Relaxed structures: Cs3TlF4

In Cs3TlF4, every Tl atom was replaced by K or In. Each began in the structure of Cs3TlF4, and the atoms and the lattice relaxed within its symmetry.

Cs3TlF4 (R3m), relaxed in PBEsol (GPAW):
{"group": "R3m", "cell": {"a": 8.385, "c": 10.138}, "sites": [["Cs", "9b", 0.0023, 0.5012, 0.6656], ["F", "3a", 0, 0, 0.1688], ["F", "9b", 0.1993, 0.3987, 0.4671], ["Tl", "3a", 0, 0, 0.6616]]}

Cs3KF4 (R3m), relaxed in PBEsol (GPAW):
{"group": "R3m", "cell": {"a": 8.301, "c": 10.14}, "sites": [["Cs", "9b", 0.0012, 0.5006, 0.657], ["F", "3a", 0, 0, 0.1586], ["F", "9b", 0.1781, 0.3562, 0.4765], ["K", "3a", 0, 0, 0.6695]]}

Cs3KF4 (R3m), relaxed in r2SCAN (VASP):
{"group": "R3m", "cell": {"a": 8.366, "c": 10.205}, "sites": [["Cs", "9b", 0.0022, 0.5011, 0.6575], ["F", "3a", 0, 0, 0.1604], ["F", "9b", 0.1783, 0.3566, 0.4763], ["K", "3a", 0, 0, 0.6667]]}

Cs3InF4 (R3m), relaxed in PBEsol (GPAW):
{"group": "R3m", "cell": {"a": 8.382, "c": 10.161}, "sites": [["Cs", "9b", 0.0003, 0.5002, 0.6695], ["F", "3a", 0, 0, 0.17], ["F", "9b", 0.211, 0.422, 0.4615], ["In", "3a", 0, 0, 0.6656]]}
